Relaxed surfaces of CsHfCuTe3 (Cmcm)

Miller indices refer to the conventional cell with roughly a = 4.0 Å, b = 16.6 Å, c = 10.8 Å. A slab's termination, or an adsorbate's site, needn't be the most stable one. Unless it was free, the lattice is the bulk crystal's, which may come from another functional.

A (010) slab (8 Cs, 8 Cu, 8 Hf and 24 Te atoms), relaxed in r2SCAN+rVV10:
48
Lattice="8.2487 0 0 0 10.8895 0 0 0 33.3582" pbc="T T F"
Cs 8.207 8.167 8.484
Cs 2.114 2.722 8.639
Te 2.093 6.015 10.481
Te 6.149 5.999 10.493
Te 2.093 10.319 10.481
Te 6.149 10.335 10.493
Te 8.181 2.722 11.428
Te 4.213 2.722 11.453
Cu 2.068 8.167 11.904
Cu 6.184 8.167 11.888
Hf 8.239 5.452 12.427
Hf 8.239 10.883 12.427
Hf 4.137 0.008 12.486
Hf 4.137 5.437 12.486
Cu 2.07 2.722 12.942
Cu 6.204 2.722 13.104
Te 0.003 8.167 13.47
Te 4.124 8.167 13.485
Te 6.201 0.532 14.444
Te 2.046 0.577 14.397
Te 2.046 4.868 14.397
Te 6.201 4.912 14.444
Cs 2.057 8.167 16.618
Cs 6.19 8.167 16.649
Cs 0.006 2.722 16.74
Cs 4.121 2.722 16.709
Te 4.109 5.977 18.915
Te 4.109 10.357 18.915
Te 0.016 6.022 18.961
Te 0.016 10.313 18.961
Te 2.059 2.722 19.888
Te 6.186 2.722 19.873
Cu 4.107 8.167 20.255
Cu 8.241 8.167 20.417
Hf 2.071 0.007 20.931
Hf 2.071 5.438 20.931
Hf 6.174 5.453 20.872
Hf 6.174 10.881 20.872
Cu 4.127 2.722 21.47
Cu 8.243 2.722 21.454
Te 2.13 8.167 21.931
Te 6.098 8.167 21.905
Te 4.161 0.554 22.865
Te 8.218 0.571 22.878
Te 4.161 4.89 22.865
Te 8.218 4.874 22.878
Cs 8.197 8.167 24.719
Cs 2.103 2.722 24.874

A (001) slab (4 Cs, 4 Cu, 4 Hf and 12 Te atoms), relaxed in r2SCAN+rVV10 with the first 6 atoms held:
24
Lattice="4.1243 0 0 0 16.8768 0 0 0 27.2695" pbc="T T F"
Te 0 1.018 13.635
Cs 2.062 4.168 13.635
Cu 0 7.871 13.635
Te 2.062 9.456 13.635
Cs 0 12.607 13.635
Cu 2.062 16.309 13.635
Te 2.062 7.425 7.905
Cs 0 4.324 8.484
Cu 0 8.611 8.63
Te 2.062 1.528 9.919
Te 0 10.426 10.342
Hf 2.062 8.429 10.606
Hf 0 16.834 11.164
Te 2.062 14.848 11.395
Te 0 6.516 11.477
Te 2.062 14.954 15.793
Te 0 6.409 15.874
Hf 2.062 8.396 16.105
Hf 0 16.868 16.664
Te 2.062 1.988 16.928
Te 0 9.966 17.35
Cu 2.062 0.173 18.64
Cs 2.062 12.762 18.786
Te 0 15.863 19.365

A (130) slab (8 Cs, 8 Cu, 8 Hf and 24 Te atoms), relaxed in r2SCAN+rVV10 with the first 22 atoms held:
48
Lattice="10.4632 0 0 0 10.8895 0 0 0 29.0135" pbc="T T F"
Cs 9.03 8.167 12.042
Te 2.327 8.167 12.242
Te 5.953 5.999 12.344
Te 5.953 10.336 12.344
Hf 3.148 0 12.844
Hf 3.148 5.445 12.844
Te 0.342 0.554 13.344
Te 0.342 4.891 13.344
Te 3.968 2.722 13.445
Cs 7.729 2.722 13.645
Cu 1.47 2.722 14.171
Cu 2.386 8.167 14.842
Cs 6.591 8.167 15.368
Te 10.351 8.167 15.568
Te 3.515 5.999 15.67
Te 3.515 10.336 15.67
Hf 0.709 0 16.17
Hf 0.709 5.445 16.17
Te 8.366 0.554 16.67
Te 8.366 4.891 16.67
Te 1.53 2.722 16.772
Cs 5.29 2.722 16.971
Cs 0.885 8.167 8.5
Te 8.261 5.957 8.824
Te 4.615 8.167 8.842
Te 8.261 10.377 8.824
Cu 7.111 8.167 8.878
Te 6.233 2.722 9.671
Hf 5.669 5.54 9.677
Hf 5.669 10.794 9.677
Te 2.826 0.536 9.998
Cs 10.148 2.722 9.979
Te 2.826 4.909 9.998
Cu 3.886 2.722 10.874
Cu 4.818 8.167 11.436
Cu 9.502 2.722 17.578
Cu 10.433 8.167 18.139
Te 1.03 5.98 19.016
Cs 4.172 8.167 19.035
Te 1.03 10.354 19.016
Hf 8.651 0.095 19.336
Hf 8.651 5.35 19.336
Te 8.087 8.167 19.342
Cu 7.209 2.722 20.135
Te 6.059 0.512 20.19
Te 9.705 2.722 20.172
Te 6.059 4.933 20.19
Cs 2.971 2.722 20.513

A (011) slab (6 Cs, 6 Cu, 6 Hf and 18 Te atoms), relaxed in r2SCAN+rVV10 with the first 14 atoms held:
36
Lattice="4.1243 0 0 0 20.085 0 0 0 30.7207" pbc="T T F"
Cu 2.062 12.228 12.765
Cu 0 3.14 13.381
Te 0 13.56 13.625
Te 2.062 9.876 13.829
Te 0 19.318 14.759
Cs 2.062 16.208 15.333
Hf 2.062 1.187 15.36
Cs 2.062 6.25 15.388
Hf 0 11.229 15.36
Te 0 3.14 15.962
Te 2.062 12.582 16.892
Te 0 8.898 17.096
Cu 0 19.319 17.34
Cu 2.062 10.23 17.956
Cu 0 5.1 8.803
Te 2.062 6.473 8.76
Te 0 2.667 9.262
Te 2.062 12.154 10.125
Hf 2.062 4.202 10.612
Cs 0 8.894 10.7
Te 2.062 15.974 10.782
Hf 0 13.992 10.939
Cs 0 19.267 10.895
Te 0 5.472 12.297
Te 2.062 1.841 12.525
Te 2.062 0.532 18.196
Te 0 16.986 18.424
Cs 0 3.191 19.826
Hf 0 8.466 19.781
Te 2.062 6.484 19.939
Cs 0 13.564 20.02
Hf 2.062 18.256 20.108
Te 2.062 10.304 20.595
Te 0 19.791 21.459
Cu 0 17.358 21.918
Te 2.062 15.985 21.961
